Relaxed point defects in Bi4Te3Se3 (R3m)

Each is one defect in a periodic cell, named by the atoms that it adds and removes. Nearby atoms may have rearranged, and its site needn't be the most stable one. Unless it was free, the lattice is the bulk crystal's, which may come from another functional.

One Se vacancy (Bi28Se20Te21, charge +1, atomic moments summing to 0.6 μB), relaxed in HSE06:
69
Lattice="-8.5274 -7.3849 0 2.1319 -11.0774 0 0 -2.4616 20.3108" pbc="T T T"
Bi -6.395 -18.462 0.013
Bi -4.268 -14.77 0.014
Bi -6.395 -11.073 0.018
Bi -2.134 -11.082 0.014
Bi -4.26 -7.387 0.015
Bi -0.001 -7.385 0.009
Bi -2.135 -3.692 0.01
Te -6.413 -13.54 1.762
Te -2.145 -13.526 1.757
Te -4.275 -9.835 1.763
Te -0.005 -9.828 1.757
Te -6.42 -6.137 1.765
Te -2.145 -6.14 1.756
Te -0.016 -2.45 1.754
Se -4.215 -12.315 4.801
Se 0.04 -12.333 4.794
Se -6.39 -8.664 4.799
Se -2.137 -8.596 4.806
Se -4.246 -4.909 4.802
Se 0.007 -4.947 4.802
Bi -2.107 -3.7 6.221
Bi -6.374 -18.61 6.324
Bi -4.116 -14.689 6.331
Bi -6.359 -11.118 6.263
Bi -2.098 -11.027 6.273
Bi -4.294 -7.4 6.269
Bi -0.091 -7.354 6.339
Se -4.259 -17.232 8.141
Se -2.213 -13.579 8.052
Se -6.402 -13.547 8.129
Se 0.004 -9.862 8.13
Se -4.25 -9.846 8.119
Se -2.05 -6.219 8.067
Se -0.003 -2.365 8.059
Bi -6.371 -15.995 9.952
Bi -4.294 -12.294 10.007
Bi -6.366 -8.589 10.004
Bi -2.109 -8.639 9.996
Bi -4.262 -4.951 10.03
Bi 0.043 -4.928 10.022
Bi -0.005 -12.286 10.073
Te -6.409 -18.43 11.739
Te -4.269 -14.762 11.74
Te 0.009 -7.365 11.739
Te -6.408 -11.054 11.769
Te -2.168 -11.073 11.772
Te -4.253 -7.387 11.761
Te -2.134 -3.704 11.757
Te -4.252 -17.253 14.868
Te -6.385 -13.553 14.867
Te -2.123 -13.555 14.868
Te -4.253 -9.861 14.87
Te 0.01 -9.855 14.87
Te -2.119 -6.168 14.873
Te 0.007 -2.473 14.866
Bi -6.4 -16.002 16.631
Bi -2.134 -16.003 16.63
Bi -4.271 -12.311 16.632
Bi -0.005 -12.312 16.625
Bi -6.401 -8.617 16.628
Bi -2.137 -8.616 16.635
Bi -0.002 -4.925 16.629
Se -6.396 -18.459 18.458
Se -4.261 -14.769 18.463
Se -0.002 -14.768 18.458
Se -6.394 -11.087 18.464
Se -2.143 -11.074 18.462
Se -4.267 -7.387 18.459
Se 0.003 -7.38 18.453

One Se vacancy (Bi28Se20Te21), relaxed in HSE06:
69
Lattice="-8.5274 -7.3849 0 2.1319 -11.0774 0 0 -2.4616 20.3108" pbc="T T T"
Bi -4.267 -14.772 0.037
Bi -6.394 -11.073 0.045
Bi -2.134 -11.084 0.039
Bi -8.526 -7.388 0.033
Bi -4.258 -7.391 0.04
Bi -0.001 -7.388 0.034
Bi -2.132 -3.695 0.035
Te -6.412 -13.542 1.788
Te -2.144 -13.528 1.784
Te -4.273 -9.836 1.793
Te -0.005 -9.832 1.782
Te -6.421 -6.138 1.789
Te -2.145 -6.141 1.785
Te -0.015 -2.449 1.784
Se -4.259 -12.342 4.808
Se 0.039 -12.318 4.81
Se -6.387 -8.628 4.807
Se -2.078 -8.608 4.817
Se 0.022 -4.953 4.813
Se -4.295 -4.913 4.817
Bi -6.381 -11.078 6.237
Bi -4.237 -7.394 6.248
Bi -2.132 -3.704 6.245
Bi -6.385 -18.448 6.306
Bi -4.338 -14.798 6.266
Bi -2.118 -11.074 6.268
Bi 0.119 -7.448 6.275
Se -4.289 -17.215 8.113
Se -6.398 -13.567 8.106
Se -2.174 -13.542 8.082
Se 0.025 -9.856 8.098
Se -4.245 -9.838 8.11
Se -2.095 -6.185 8.095
Se -0.026 -2.385 8.065
Bi -4.23 -4.95 9.908
Bi 0.023 -4.902 9.929
Bi -6.36 -15.991 9.98
Bi -4.262 -12.3 9.971
Bi -0.036 -12.315 9.985
Bi -6.399 -8.601 9.977
Bi -2.124 -8.599 9.964
Te -6.41 -18.437 11.715
Te -4.244 -14.743 11.716
Te -6.429 -11.052 11.716
Te -2.175 -11.062 11.729
Te -4.263 -7.366 11.706
Te -0.002 -7.343 11.709
Te -2.141 -3.717 11.687
Te -4.25 -17.248 14.889
Te -6.385 -13.552 14.888
Te -2.122 -13.556 14.888
Te -4.252 -9.86 14.889
Te 0.01 -9.858 14.888
Te -2.118 -6.167 14.894
Te 0.008 -2.476 14.886
Bi -6.398 -16.002 16.648
Bi -0.004 -12.312 16.644
Bi -6.4 -8.616 16.644
Bi -2.134 -16.003 16.651
Bi -4.269 -12.311 16.65
Bi -2.136 -8.615 16.652
Bi -0.001 -4.927 16.652
Se -6.397 -18.46 18.48
Se -4.261 -14.769 18.483
Se -0.002 -14.769 18.48
Se -6.393 -11.087 18.487
Se -2.142 -11.076 18.484
Se -4.266 -7.389 18.482
Se 0.003 -7.382 18.478

One Se vacancy (Bi28Se20Te21, charge -1, atomic moments summing to 0.6 μB), relaxed in HSE06:
69
Lattice="-8.5274 -7.3849 0 2.1319 -11.0774 0 0 -2.4616 20.3108" pbc="T T T"
Bi -4.268 -14.771 0.044
Bi -2.136 -11.083 0.047
Bi 2.131 -11.078 0.042
Bi -4.257 -7.39 0.047
Bi 0 -7.388 0.044
Bi -2.132 -3.695 0.043
Bi -6.396 -11.072 0.055
Te -6.412 -13.542 1.799
Te -2.146 -13.528 1.793
Te -4.273 -9.834 1.805
Te -0.007 -9.831 1.794
Te -6.423 -6.136 1.795
Te -2.147 -6.142 1.795
Te -0.017 -2.449 1.796
Se -4.268 -12.358 4.822
Se 0.044 -12.305 4.831
Se -6.385 -8.598 4.828
Se -2.055 -8.622 4.828
Se 0.036 -4.974 4.822
Se -4.298 -4.923 4.82
Bi -4.352 -14.853 6.239
Bi -6.383 -11.085 6.241
Bi -6.36 -18.38 6.293
Bi -2.112 -11.094 6.278
Bi 0.138 -7.478 6.261
Bi -4.227 -7.389 6.257
Bi -2.124 -3.706 6.264
Se -4.278 -17.205 8.108
Se -2.162 -13.564 8.072
Se -6.39 -13.543 8.125
Se -0.006 -9.858 8.125
Se -4.255 -9.842 8.116
Se -2.105 -6.173 8.095
Se -0.029 -2.366 8.056
Bi -4.256 -12.3 9.948
Bi -2.123 -8.606 9.932
Bi -4.21 -4.955 9.924
Bi 0.017 -4.897 9.874
Bi -6.367 -15.982 9.975
Bi -0.035 -12.324 9.956
Bi -6.396 -8.602 9.958
Te -6.422 -18.455 11.695
Te -4.253 -14.744 11.697
Te -6.428 -11.06 11.679
Te -2.171 -11.048 11.715
Te -4.282 -7.375 11.71
Te -0.014 -7.323 11.676
Te -2.124 -3.702 11.693
Te -4.254 -17.25 14.886
Te -6.386 -13.553 14.887
Te -2.124 -13.554 14.882
Te -4.253 -9.86 14.887
Te 0.011 -9.857 14.888
Te -2.119 -6.166 14.89
Te 0.008 -2.477 14.884
Bi -2.135 -16.002 16.648
Bi -0.006 -12.313 16.643
Bi -6.4 -8.615 16.646
Bi -6.4 -16.001 16.65
Bi -4.271 -12.31 16.653
Bi -2.138 -8.615 16.652
Bi -0.004 -4.927 16.653
Se -6.401 -18.463 18.488
Se -4.259 -14.764 18.491
Se -0.007 -14.771 18.485
Se -6.396 -11.089 18.494
Se -2.143 -11.074 18.49
Se -4.267 -7.388 18.487
Se 0.002 -7.381 18.487

One Se vacancy (Bi28Se20Te21, charge -2), relaxed in HSE06:
69
Lattice="-8.5274 -7.3849 0 2.1319 -11.0774 0 0 -2.4616 20.3108" pbc="T T T"
Bi -4.269 -14.769 0.061
Bi -6.4 -11.069 0.077
Bi -2.139 -11.081 0.072
Bi 2.129 -11.074 0.064
Bi -4.256 -7.388 0.07
Bi 0 -7.39 0.066
Bi -2.134 -3.697 0.067
Te -6.415 -13.542 1.818
Te -2.15 -13.532 1.816
Te -4.275 -9.833 1.83
Te -0.006 -9.833 1.82
Te -6.423 -6.133 1.815
Te -2.145 -6.146 1.82
Te -0.02 -2.45 1.82
Se -4.278 -12.378 4.815
Se 0.049 -12.289 4.829
Se -6.384 -8.564 4.826
Se -2.028 -8.638 4.823
Se 0.051 -4.996 4.815
Se -4.288 -4.933 4.812
Bi -6.34 -18.271 6.231
Bi -4.347 -14.889 6.215
Bi -6.384 -11.087 6.225
Bi -4.221 -7.389 6.245
Bi -2.107 -11.117 6.267
Bi 0.143 -7.507 6.261
Bi -2.105 -3.701 6.271
Se -2.166 -13.594 8.035
Se -0.03 -2.345 8.035
Se -4.265 -17.204 8.088
Se -6.378 -13.522 8.124
Se -4.271 -9.85 8.111
Se -0.05 -9.861 8.138
Se -2.096 -6.171 8.068
Bi 0.015 -4.88 9.806
Bi -4.257 -12.296 9.926
Bi -0.024 -12.336 9.923
Bi -6.39 -8.601 9.927
Bi -2.118 -8.615 9.889
Bi -4.199 -4.974 9.932
Bi -6.377 -15.975 9.952
Te -6.431 -11.068 11.645
Te -0.025 -7.306 11.632
Te -6.438 -18.476 11.666
Te -4.261 -14.757 11.666
Te -2.167 -11.032 11.695
Te -4.314 -7.379 11.715
Te -2.109 -3.694 11.688
Te -4.258 -17.25 14.895
Te -6.388 -13.557 14.901
Te -2.128 -13.549 14.892
Te -4.25 -9.86 14.9
Te 0.015 -9.855 14.902
Te -2.119 -6.163 14.901
Te 0.004 -2.478 14.892
Bi -6.4 -16.001 16.668
Bi -2.137 -16 16.658
Bi -4.275 -12.309 16.673
Bi -0.007 -12.316 16.656
Bi -6.4 -8.615 16.656
Bi -2.138 -8.615 16.666
Bi -0.007 -4.927 16.669
Se -6.405 -18.469 18.508
Se -4.253 -14.756 18.51
Se -0.01 -14.772 18.502
Se -6.398 -11.089 18.511
Se -2.147 -11.072 18.508
Se -4.271 -7.391 18.5
Se 0.002 -7.38 18.508

Br in place of one Se atom (Bi28BrSe20Te21, charge -1), relaxed in r2SCAN+rVV10:
70
Lattice="-8.5274 -7.3849 0 2.1319 -11.0774 0 0 -2.4616 20.3108" pbc="T T T"
Bi -6.395 -18.462 0.049
Bi -6.396 -11.069 0.049
Bi 0.001 -7.382 0.048
Bi -4.263 -14.767 0.05
Bi -2.131 -11.077 0.051
Bi -4.26 -7.381 0.052
Bi -2.131 -3.688 0.056
Te -6.409 -13.519 1.828
Te -2.147 -13.523 1.836
Te -4.278 -9.831 1.834
Te -0.013 -9.829 1.833
Te -6.413 -6.139 1.834
Te -2.145 -6.137 1.835
Te -0.013 -2.445 1.837
Br -6.405 -15.963 4.753
Se -4.228 -12.31 4.786
Se 0.028 -12.288 4.781
Se -6.414 -8.642 4.786
Se -2.159 -8.577 4.783
Se -4.267 -4.908 4.778
Se 0 -4.932 4.781
Bi -6.377 -11.119 6.247
Bi -2.114 -11.053 6.243
Bi -4.31 -7.392 6.245
Bi -2.125 -3.694 6.21
Bi -6.383 -18.597 6.353
Bi -4.124 -14.71 6.361
Bi -0.16 -7.319 6.374
Se -4.279 -17.218 8.129
Se -6.416 -13.559 8.126
Se -2.164 -13.547 8.08
Se -4.275 -9.844 8.12
Se -0.007 -9.849 8.127
Se -2.129 -6.155 8.09
Se -0.015 -2.449 8.083
Bi -6.4 -15.99 9.941
Bi -4.28 -12.283 9.942
Bi -6.378 -8.603 9.945
Bi -2.167 -15.985 10.019
Bi 0.026 -12.288 9.999
Bi -2.134 -8.63 9.952
Bi 0.018 -4.933 9.991
Te -6.422 -18.463 11.748
Te -4.3 -14.755 11.748
Te -6.413 -11.059 11.741
Te -2.161 -11.084 11.739
Te -4.286 -7.39 11.748
Te -0.031 -7.39 11.744
Te -2.154 -3.697 11.753
Te -4.256 -17.245 14.839
Te -6.386 -13.55 14.842
Te -2.12 -13.555 14.84
Te -4.249 -9.863 14.842
Te 0.01 -9.86 14.836
Te -2.119 -6.173 14.846
Te 0.017 -2.475 14.84
Bi -6.402 -16.003 16.631
Bi -2.135 -16.003 16.63
Bi -4.266 -12.312 16.631
Bi -0.001 -12.312 16.627
Bi -6.396 -8.616 16.629
Bi -2.134 -8.62 16.634
Bi -0.003 -4.924 16.631
Se -6.396 -18.459 18.479
Se -4.268 -14.769 18.48
Se -0.003 -14.77 18.479
Se -6.394 -11.073 18.477
Se -2.132 -11.078 18.48
Se -4.262 -7.383 18.481
Se 0 -7.379 18.478

Br in place of one Se atom (Bi28BrSe20Te21, atomic moments summing to 0.7 μB), relaxed in r2SCAN+rVV10:
70
Lattice="-8.5274 -7.3849 0 2.1319 -11.0774 0 0 -2.4616 20.3108" pbc="T T T"
Bi -4.26 -14.771 0.03
Bi -6.392 -11.075 0.031
Bi -2.13 -11.079 0.032
Bi -8.525 -7.386 0.031
Bi -4.263 -7.383 0.032
Bi 0.003 -7.385 0.031
Bi -2.131 -3.691 0.036
Te -6.404 -13.526 1.811
Te -2.144 -13.522 1.811
Te -4.276 -9.832 1.812
Te -0.01 -9.83 1.812
Te -6.41 -6.138 1.817
Te -2.145 -6.14 1.811
Te -0.009 -2.45 1.812
Br -6.384 -16.003 4.746
Se -4.211 -12.331 4.767
Se 0.035 -12.328 4.762
Se -6.394 -8.668 4.765
Se -2.141 -8.602 4.768
Se 0.01 -4.952 4.763
Se -4.248 -4.928 4.764
Bi -6.359 -11.135 6.244
Bi -2.099 -11.063 6.242
Bi -4.295 -7.412 6.241
Bi -2.114 -3.712 6.211
Bi -6.373 -18.634 6.346
Bi -4.107 -14.714 6.352
Bi -0.138 -7.327 6.36
Se -4.26 -17.242 8.13
Se -6.395 -13.566 8.125
Se -2.147 -13.569 8.089
Se -4.257 -9.864 8.121
Se 0.012 -9.867 8.123
Se -2.106 -6.184 8.094
Se 0.01 -2.453 8.086
Bi -6.381 -16.011 9.954
Bi -4.27 -12.304 9.977
Bi 0.037 -12.3 10.029
Bi -2.119 -8.652 9.978
Bi -6.361 -8.619 9.979
Bi 0.028 -4.961 10.027
Bi -4.281 -4.929 10.042
Te -6.398 -18.459 11.769
Te -4.284 -14.768 11.768
Te -6.397 -11.074 11.773
Te -2.143 -11.087 11.766
Te -4.26 -7.401 11.766
Te -0.007 -7.4 11.768
Te -2.136 -3.7 11.777
Te -4.253 -17.254 14.826
Te -6.385 -13.559 14.829
Te -2.118 -13.559 14.827
Te -4.248 -9.868 14.834
Te 0.011 -9.868 14.824
Te -2.117 -6.177 14.832
Te 0.019 -2.477 14.827
Bi -6.4 -16.007 16.617
Bi -2.134 -16.006 16.616
Bi -4.265 -12.315 16.617
Bi 0 -12.316 16.616
Bi -6.395 -8.619 16.618
Bi -2.132 -8.621 16.622
Bi -0.001 -4.925 16.617
Se -6.393 -18.464 18.462
Se -4.265 -14.773 18.461
Se 0 -14.774 18.462
Se -6.392 -11.078 18.459
Se -2.131 -11.081 18.461
Se -4.26 -7.386 18.463
Se 0.003 -7.383 18.461

Br in place of one Se atom (Bi64BrSe47Te48, charge +1), relaxed in r2SCAN+rVV10:
160
Lattice="-17.0548 0 0 -8.5274 -14.7699 0 -8.5274 4.9233 20.3108" pbc="T T T"
Bi -23.451 -11.078 0.063
Bi -19.186 -11.077 0.063
Bi -14.924 -11.078 0.065
Bi -10.659 -11.077 0.063
Bi -21.318 -7.386 0.059
Bi -17.056 -7.386 0.065
Bi -12.793 -7.386 0.058
Bi -8.528 -7.387 0.062
Bi -19.188 -3.694 0.064
Bi -14.922 -3.693 0.063
Bi -10.66 -3.693 0.062
Bi -6.397 -3.693 0.063
Bi -17.055 -0.001 0.065
Bi -12.791 -0.002 0.063
Bi -8.528 0.001 0.058
Bi -4.264 -0.002 0.064
Te -23.453 -13.538 1.832
Te -19.188 -13.539 1.833
Te -14.925 -13.54 1.834
Te -10.662 -13.538 1.833
Te -21.322 -9.845 1.834
Te -17.057 -9.846 1.836
Te -12.792 -9.844 1.834
Te -8.53 -9.847 1.835
Te -19.192 -6.153 1.835
Te -14.924 -6.154 1.835
Te -10.667 -6.157 1.825
Te -6.394 -6.158 1.826
Te -17.058 -2.462 1.833
Te -12.794 -2.462 1.835
Te -8.531 -2.456 1.827
Te -4.265 -2.462 1.834
Se -21.318 -12.308 4.729
Se -12.793 -12.306 4.727
Se -17.056 -4.924 4.726
Se -25.582 -12.318 4.751
Se -17.054 -12.306 4.751
Se -23.455 -8.648 4.77
Se -19.187 -8.615 4.751
Se -14.924 -8.614 4.75
Se -10.654 -8.642 4.769
Se -21.298 -4.903 4.77
Se -12.813 -4.902 4.77
Br -8.524 -4.921 4.759
Se -19.179 -1.224 4.751
Se -14.932 -1.224 4.752
Se -10.687 -1.218 4.772
Se -6.369 -1.219 4.772
Bi -23.429 -11.112 6.242
Bi -19.179 -11.072 6.246
Bi -14.927 -11.07 6.245
Bi -10.68 -11.108 6.241
Bi -17.055 -7.389 6.245
Bi -19.147 -3.69 6.241
Bi -14.963 -3.691 6.24
Bi -12.809 0.038 6.242
Bi -4.244 0.039 6.243
Bi -8.523 -7.565 6.35
Bi -21.314 -7.386 6.263
Bi -12.795 -7.383 6.261
Bi -17.055 0.002 6.254
Bi -8.526 0.01 6.264
Bi -10.812 -3.597 6.352
Bi -6.241 -3.6 6.351
Se -25.581 -9.829 8.101
Se -21.315 -9.847 8.116
Se -17.053 -9.845 8.108
Se -12.791 -9.845 8.115
Se -23.441 -6.158 8.125
Se -19.184 -6.154 8.116
Se -14.922 -6.154 8.115
Se -10.664 -6.157 8.122
Se -21.33 -2.467 8.102
Se -17.054 -2.458 8.13
Se -12.775 -2.471 8.1
Se -8.526 -2.45 8.125
Se -19.183 1.232 8.13
Se -14.925 1.229 8.132
Se -10.657 1.234 8.116
Se -6.394 1.235 8.117
Bi -25.582 -12.329 10.038
Bi -21.312 -12.305 9.994
Bi -17.055 -12.301 9.992
Bi -12.797 -12.303 9.993
Bi -23.431 -8.601 10.02
Bi -19.182 -8.619 9.993
Bi -14.928 -8.619 9.992
Bi -10.677 -8.601 10.018
Bi -21.322 -4.946 10.02
Bi -17.055 -4.931 9.993
Bi -12.788 -4.948 10.019
Bi -8.528 -4.923 9.991
Bi -19.169 -1.22 10.038
Bi -14.942 -1.222 10.039
Bi -10.637 -1.222 10.021
Bi -6.417 -1.22 10.02
Te -27.717 -11.077 11.781
Te -23.446 -11.079 11.781
Te -19.183 -11.074 11.777
Te -14.926 -11.074 11.777
Te -25.582 -7.378 11.781
Te -21.304 -7.39 11.798
Te -17.055 -7.388 11.777
Te -12.803 -7.392 11.796
Te -23.454 -3.691 11.78
Te -19.182 -3.692 11.781
Te -14.926 -3.695 11.782
Te -10.656 -3.694 11.78
Te -21.317 0.007 11.781
Te -17.054 0.001 11.812
Te -12.791 0.005 11.782
Te -8.527 0.018 11.796
Te -29.847 -9.848 14.862
Te -25.583 -9.847 14.859
Te -21.318 -9.85 14.863
Te -17.056 -9.848 14.862
Te -27.715 -6.156 14.857
Te -23.451 -6.155 14.859
Te -19.187 -6.156 14.862
Te -14.925 -6.154 14.862
Te -25.582 -2.464 14.858
Te -21.32 -2.464 14.858
Te -17.055 -2.463 14.864
Te -12.79 -2.464 14.859
Te -23.452 1.229 14.862
Te -19.186 1.229 14.863
Te -14.923 1.23 14.866
Te -10.662 1.23 14.862
Bi -27.715 -8.615 16.642
Bi -23.452 -8.615 16.643
Bi -19.187 -8.617 16.646
Bi -14.925 -8.616 16.644
Bi -25.585 -4.925 16.64
Bi -21.322 -4.924 16.643
Bi -17.056 -4.926 16.647
Bi -12.79 -4.924 16.642
Bi -23.452 -1.234 16.643
Bi -19.19 -1.233 16.645
Bi -14.921 -1.233 16.646
Bi -10.659 -1.234 16.643
Bi -21.322 2.461 16.645
Bi -17.056 2.463 16.646
Bi -12.791 2.461 16.648
Bi -8.53 2.46 16.645
Se -29.845 -7.385 18.489
Se -25.584 -7.383 18.489
Se -21.321 -7.384 18.49
Se -17.056 -7.385 18.49
Se -27.713 -3.695 18.49
Se -23.455 -3.695 18.489
Se -19.189 -3.694 18.487
Se -14.923 -3.694 18.488
Se -25.583 -0.002 18.489
Se -21.32 0 18.487
Se -17.056 -0.001 18.489
Se -12.791 -0.001 18.489
Se -23.451 3.691 18.489
Se -19.189 3.693 18.487
Se -14.923 3.693 18.489
Se -10.661 3.691 18.491

Br in place of one Se atom (Bi28BrSe20Te21, charge +1), relaxed in HSE06:
70
Lattice="-8.5274 -7.3849 0 2.1319 -11.0774 0 0 -2.4616 20.3108" pbc="T T T"
Bi -4.261 -14.771 0.01
Bi -6.393 -11.077 0.009
Bi -2.128 -11.081 0.008
Bi -8.524 -7.387 0.01
Bi -4.261 -7.385 0.008
Bi 0.002 -7.387 0.007
Bi -2.134 -3.692 0.014
Te -6.41 -13.528 1.758
Te -2.145 -13.523 1.77
Te -4.272 -9.837 1.762
Te -0.011 -9.836 1.759
Te -6.404 -6.144 1.763
Te -2.14 -6.142 1.766
Te -0.014 -2.452 1.763
Br -6.377 -16.018 4.78
Se -4.207 -12.314 4.786
Se 0.023 -12.344 4.78
Se -6.391 -8.671 4.783
Se -2.152 -8.601 4.79
Se -4.242 -4.919 4.785
Se -0.006 -4.936 4.783
Bi -2.125 -3.698 6.219
Bi -6.385 -18.653 6.347
Bi -6.36 -11.122 6.25
Bi -2.103 -11.033 6.253
Bi -4.307 -7.397 6.251
Bi -4.1 -14.676 6.352
Bi -0.151 -7.298 6.356
Se -4.26 -17.238 8.122
Se -2.159 -13.561 8.084
Se -6.396 -13.545 8.113
Se -4.263 -9.854 8.11
Se 0.01 -9.856 8.111
Se -2.102 -6.183 8.084
Se 0.012 -2.427 8.081
Bi -6.388 -15.999 9.953
Bi -4.284 -12.293 9.995
Bi 0.024 -12.276 10.044
Bi -6.364 -8.601 9.994
Bi -2.127 -8.643 9.991
Bi -2.16 -15.994 10.056
Bi 0.021 -4.952 10.051
Te -6.4 -18.432 11.753
Te -4.292 -14.757 11.757
Te -6.398 -11.061 11.771
Te -2.148 -11.068 11.765
Te -4.26 -7.379 11.767
Te -0.006 -7.384 11.758
Te -2.137 -3.678 11.766
Te -4.249 -17.25 14.865
Te -6.384 -13.555 14.87
Te -2.119 -13.559 14.867
Te -4.251 -9.863 14.87
Te 0.013 -9.866 14.868
Te -2.12 -6.171 14.868
Te 0.018 -2.476 14.869
Bi -6.398 -16.004 16.631
Bi -2.133 -16.004 16.633
Bi -4.265 -12.312 16.631
Bi -0.002 -12.314 16.629
Bi -6.396 -8.617 16.63
Bi -2.134 -8.618 16.632
Bi -0.003 -4.926 16.63
Se -6.393 -18.463 18.456
Se -4.266 -14.773 18.454
Se 0.003 -14.772 18.457
Se -6.392 -11.077 18.453
Se -2.13 -11.08 18.454
Se -4.261 -7.385 18.457
Se 0.001 -7.384 18.455

Br in place of one Se atom (Bi28BrSe20Te21, atomic moments summing to 0.6 μB), relaxed in HSE06:
70
Lattice="-8.5274 -7.3849 0 2.1319 -11.0774 0 0 -2.4616 20.3108" pbc="T T T"
Bi -4.262 -14.77 0.009
Bi -6.394 -11.075 0.007
Bi -2.131 -11.08 0.006
Bi -8.524 -7.386 0.009
Bi -4.259 -7.386 0.007
Bi 0.001 -7.385 0.006
Bi -2.132 -3.692 0.013
Te -0.016 -9.837 1.749
Te -6.409 -13.523 1.751
Te -2.144 -13.525 1.759
Te -4.275 -9.836 1.757
Te -6.402 -6.146 1.753
Te -2.143 -6.144 1.758
Te -0.012 -2.451 1.758
Br -6.382 -16.008 4.79
Se -4.205 -12.322 4.824
Se 0.031 -12.335 4.818
Se -6.386 -8.675 4.821
Se -2.15 -8.602 4.825
Se -4.239 -4.928 4.816
Se 0.005 -4.947 4.82
Bi -2.114 -3.712 6.234
Bi -6.356 -11.137 6.268
Bi -2.097 -11.059 6.27
Bi -4.298 -7.411 6.267
Bi -6.372 -18.646 6.367
Bi -4.095 -14.709 6.372
Bi -0.148 -7.322 6.383
Se -4.263 -17.241 8.138
Se -6.394 -13.565 8.134
Se -2.159 -13.573 8.091
Se -4.259 -9.864 8.131
Se 0.012 -9.864 8.132
Se -2.097 -6.188 8.096
Se 0.011 -2.441 8.089
Bi -6.382 -16.008 9.941
Bi -4.273 -12.3 9.969
Bi 0.036 -12.293 10.024
Bi -2.118 -8.653 9.97
Bi -6.356 -8.614 9.971
Bi 0.034 -4.962 10.022
Bi -4.287 -4.929 10.041
Te -6.402 -18.466 11.727
Te -4.287 -14.771 11.731
Te -6.393 -11.073 11.736
Te -2.143 -11.088 11.732
Te -4.258 -7.401 11.74
Te -0.004 -7.395 11.728
Te -2.131 -3.701 11.739
Te -4.25 -17.253 14.865
Te -6.381 -13.557 14.865
Te -2.119 -13.558 14.865
Te -4.249 -9.864 14.866
Te 0.014 -9.862 14.866
Te -2.119 -6.172 14.868
Te 0.014 -2.479 14.865
Bi -6.398 -16.006 16.628
Bi -2.134 -16.006 16.626
Bi -4.266 -12.314 16.627
Bi -0.002 -12.315 16.625
Bi -6.397 -8.622 16.626
Bi -2.134 -8.621 16.63
Bi -0.001 -4.928 16.625
Se -6.394 -18.464 18.457
Se -4.265 -14.774 18.455
Se 0.002 -14.773 18.456
Se -6.393 -11.08 18.453
Se -2.13 -11.081 18.454
Se -4.262 -7.387 18.456
Se 0.002 -7.385 18.453

Br in place of one Se atom (Bi28BrSe20Te21, charge -1), relaxed in HSE06:
70
Lattice="-8.5274 -7.3849 0 2.1319 -11.0774 0 0 -2.4616 20.3108" pbc="T T T"
Bi -6.395 -18.458 0.028
Bi -4.263 -14.766 0.027
Bi -6.393 -11.068 0.025
Bi -2.136 -11.078 0.025
Bi -4.258 -7.382 0.024
Bi 0 -7.381 0.025
Bi -2.133 -3.687 0.031
Te -6.41 -13.514 1.762
Te -2.146 -13.524 1.783
Te -4.274 -9.832 1.777
Te -0.025 -9.836 1.759
Te -6.4 -6.146 1.761
Te -2.144 -6.141 1.778
Te -0.013 -2.446 1.777
Br -6.405 -15.966 4.803
Se -4.222 -12.304 4.849
Se 0.022 -12.296 4.844
Se -6.408 -8.65 4.849
Se -2.165 -8.577 4.845
Se -4.26 -4.91 4.836
Se -0.006 -4.932 4.843
Bi -2.125 -3.696 6.234
Bi -6.377 -11.125 6.271
Bi -2.112 -11.05 6.27
Bi -4.312 -7.393 6.27
Bi -6.384 -18.607 6.377
Bi -4.112 -14.705 6.384
Bi -0.168 -7.316 6.401
Se -4.284 -17.217 8.131
Se -6.416 -13.561 8.132
Se -2.172 -13.549 8.08
Se -4.279 -9.844 8.125
Se -0.007 -9.848 8.13
Se -2.122 -6.16 8.088
Se -0.016 -2.442 8.083
Bi -6.404 -15.987 9.928
Bi -4.282 -12.277 9.929
Bi -6.376 -8.602 9.933
Bi -2.129 -8.629 9.94
Bi -2.168 -15.985 10.01
Bi 0.023 -12.28 9.99
Bi 0.021 -4.934 9.979
Te -6.422 -18.47 11.703
Te -4.305 -14.755 11.707
Te -6.408 -11.065 11.708
Te -2.168 -11.079 11.707
Te -4.281 -7.393 11.714
Te -0.025 -7.38 11.711
Te -2.146 -3.698 11.718
Te -4.25 -17.246 14.883
Te -6.384 -13.552 14.884
Te -2.123 -13.553 14.882
Te -4.25 -9.859 14.882
Te 0.012 -9.858 14.89
Te -2.122 -6.164 14.88
Te 0.008 -2.473 14.886
Bi -6.399 -16.003 16.642
Bi -2.133 -16.003 16.641
Bi -4.268 -12.311 16.642
Bi -0.005 -12.311 16.638
Bi -6.398 -8.619 16.639
Bi -2.136 -8.617 16.643
Bi -0.004 -4.926 16.641
Se -6.397 -18.46 18.472
Se -4.266 -14.77 18.473
Se -0.002 -14.767 18.474
Se -6.397 -11.073 18.473
Se -2.132 -11.076 18.474
Se -4.264 -7.383 18.473
Se 0.001 -7.381 18.472
